Relaxed point defects in TiO2 (C2/m)

Each is one defect in a periodic cell, named by the atoms that it adds and removes. Nearby atoms may have rearranged, and its site needn't be the most stable one. Unless it was free, the lattice is the bulk crystal's, which may come from another functional.

O in place of one Ti atom (O65Ti31, charge -6), loosely relaxed in r2SCAN:
96
Lattice="1.9146 7.4664 -6.2757 1.9146 -7.4664 -6.2757 -10.2723 0 -6.2659" pbc="T T T"
Ti -4.625 0.019 -17.006
O -6.415 -0.015 -16.714
O -4.237 0.042 -14.848
O -0.06 -0.03 -14.451
O -6.177 1.958 -14.524
Ti -6.544 -3.652 -14.365
O -6.087 -1.908 -14.448
Ti -4.25 -1.762 -14.365
Ti -6.584 3.673 -14.395
Ti -4.351 1.739 -14.005
O -0.673 -1.914 -12.555
O -3.941 -1.808 -12.58
O 2.085 -0.024 -12.567
O -0.592 1.828 -12.566
O -3.259 2.386 -12.6
O -6.747 -3.689 -12.51
O -7.252 -0.534 -12.472
O -6.759 3.745 -12.515
O -5.203 1.102 -12.431
Ti -6.499 -0.005 -11.122
Ti -4.096 1.867 -11.068
Ti -6.512 -3.711 -10.752
Ti -0.449 -1.872 -10.795
Ti -0.478 1.829 -10.805
Ti -4.093 -5.594 -10.744
O -4.518 -3.739 -10.703
O 1.555 -1.891 -10.709
Ti -4.06 -1.823 -10.73
O 1.573 1.855 -10.692
Ti -6.539 3.687 -10.743
O -4.561 3.717 -10.716
Ti -4.088 5.589 -10.74
O -6.148 -5.589 -10.544
O -4.339 -0.042 -10.546
Ti 2.084 -0.007 -10.537
O -0.07 -3.762 -10.386
O -0.164 -0.029 -10.44
O -0.081 3.719 -10.397
O -6.144 5.598 -10.361
O -2.256 -5.599 -10.259
O -8.381 -3.69 -10.268
O -6.103 -1.843 -10.346
O -6.235 1.879 -10.308
O -2.27 5.57 -10.256
O -2.249 -1.956 -10.225
O -8.344 0.063 -10.18
O -2.26 1.83 -10.246
O -8.396 3.741 -10.232
O -4.206 -5.626 -8.661
O 1.77 -0.025 -8.698
O 1.887 -3.74 -8.608
O -4.176 -1.94 -8.562
O -4.202 1.895 -8.587
O 1.856 3.734 -8.632
O -4.193 5.536 -8.624
O -0.288 -5.626 -8.475
O -6.41 -3.762 -8.464
O -0.315 -1.9 -8.461
O -0.308 1.844 -8.486
O -6.397 3.733 -8.475
O -0.311 5.573 -8.476
O -6.368 -0.008 -8.32
Ti -2.487 -5.627 -8.167
O -8.013 -1.867 -8.175
O -1.98 -0.033 -8.165
Ti -2.443 1.825 -8.218
O -1.954 3.708 -8.169
O -1.945 -3.764 -8.145
Ti 0.07 -3.776 -8.078
Ti -6.042 -1.905 -8.079
Ti -2.4 -1.896 -8.121
Ti -8.44 0.004 -8.093
Ti 0.113 -0.024 -8.056
O -8.036 1.877 -8.094
Ti -6.033 1.861 -8.098
Ti 0.053 3.7 -8.075
Ti -2.449 5.577 -8.148
O 0.257 -3.761 -6.313
O -5.814 -1.939 -6.304
O -2.536 -1.889 -6.254
O -8.57 -0.059 -6.262
O 0.229 0.007 -6.268
O -2.523 1.843 -6.29
O -5.781 1.92 -6.31
O 0.25 3.7 -6.308
Ti -2.345 -1.873 -4.491
O -6.37 -0.02 -4.486
Ti -2.354 1.829 -4.54
Ti 0.107 -3.761 -4.449
O -0.337 -1.883 -4.417
Ti 0.191 -0.009 -4.419
O -0.336 1.854 -4.404
Ti 0.098 3.726 -4.432
O -1.995 -0.019 -4.119
O -0.011 -0.034 -2.308
Ti -1.848 -0.016 -1.736

O in place of one Ti atom (O65Ti31, charge -5, atomic moments summing to 0.9 μB), loosely relaxed in r2SCAN:
96
Lattice="1.9146 7.4664 -6.2757 1.9146 -7.4664 -6.2757 -10.2723 0 -6.2659" pbc="T T T"
Ti -4.634 0.012 -16.99
O -6.42 -0.033 -16.717
O -4.242 0.029 -14.875
O -6.143 1.959 -14.566
Ti -6.551 -3.669 -14.373
O -6.099 -1.917 -14.397
Ti -4.258 -1.764 -14.356
O -0.067 -0.032 -14.45
Ti -6.585 3.663 -14.415
Ti -4.286 1.775 -14.131
O -0.684 -1.916 -12.553
O -3.923 -1.781 -12.577
O 2.076 -0.032 -12.563
O -0.591 1.83 -12.565
O -3.247 2.28 -12.604
O -6.773 -3.73 -12.517
O -6.996 -0.042 -12.473
O -5.113 1.177 -12.498
O -6.769 3.734 -12.526
Ti -4.074 1.86 -11.003
Ti -6.5 0.036 -10.856
Ti -6.525 -3.727 -10.765
Ti -0.459 -1.878 -10.794
Ti -0.472 1.822 -10.805
Ti -6.543 3.713 -10.772
Ti -4.089 -5.601 -10.737
O -4.524 -3.734 -10.73
O 1.545 -1.901 -10.713
Ti -4.077 -1.839 -10.743
O 1.569 1.841 -10.689
O -4.555 3.708 -10.738
Ti -4.086 5.59 -10.729
O -6.149 -5.595 -10.487
O -4.43 -0.03 -10.526
Ti 2.076 -0.024 -10.541
O -0.074 -3.767 -10.388
O -6.138 -1.865 -10.38
O -0.171 -0.034 -10.428
O -0.084 3.709 -10.396
O -6.155 5.586 -10.369
O -2.261 -5.609 -10.258
O -8.385 -3.685 -10.269
O -6.202 1.881 -10.295
O -2.274 5.567 -10.253
O -2.273 -1.934 -10.235
O -8.358 -0.016 -10.19
O -2.264 1.827 -10.241
O -8.387 3.733 -10.231
O -4.206 -5.604 -8.669
O 1.77 -0.056 -8.694
O 1.882 -3.746 -8.615
O -4.193 -1.933 -8.581
O -4.202 1.897 -8.599
O 1.856 3.722 -8.636
O -4.199 5.528 -8.632
O -0.301 -5.631 -8.477
O -6.392 -3.75 -8.477
O -0.332 -1.906 -8.471
O -0.314 1.836 -8.479
O -6.399 3.732 -8.46
O -0.316 5.569 -8.476
O -6.376 -0.009 -8.394
Ti -2.473 -5.627 -8.16
O -1.952 -3.765 -8.152
O -8.014 -1.873 -8.152
O -1.987 -0.036 -8.156
Ti -2.44 1.824 -8.195
O -1.953 3.704 -8.163
Ti 0.064 -3.779 -8.08
Ti -6.045 -1.9 -8.065
Ti -2.415 -1.895 -8.124
Ti -8.464 -0.009 -8.073
Ti 0.113 -0.033 -8.066
O -8.032 1.862 -8.119
Ti -6.029 1.874 -8.083
Ti 0.054 3.697 -8.073
Ti -2.453 5.571 -8.142
O 0.254 -3.764 -6.315
O -5.812 -1.921 -6.301
O -2.553 -1.901 -6.258
O -8.561 -0.041 -6.252
O 0.268 -0.032 -6.27
O -2.536 1.842 -6.285
O -5.785 1.895 -6.306
O 0.254 3.695 -6.307
Ti 0.099 -3.775 -4.453
Ti -2.355 -1.885 -4.496
O -6.371 -0.021 -4.476
Ti -2.357 1.828 -4.534
O -0.351 -1.897 -4.418
Ti 0.154 -0.028 -4.434
O -0.336 1.842 -4.414
Ti 0.097 3.719 -4.437
O -1.988 -0.026 -4.128
O -0.018 -0.032 -2.303
Ti -1.856 -0.024 -1.731
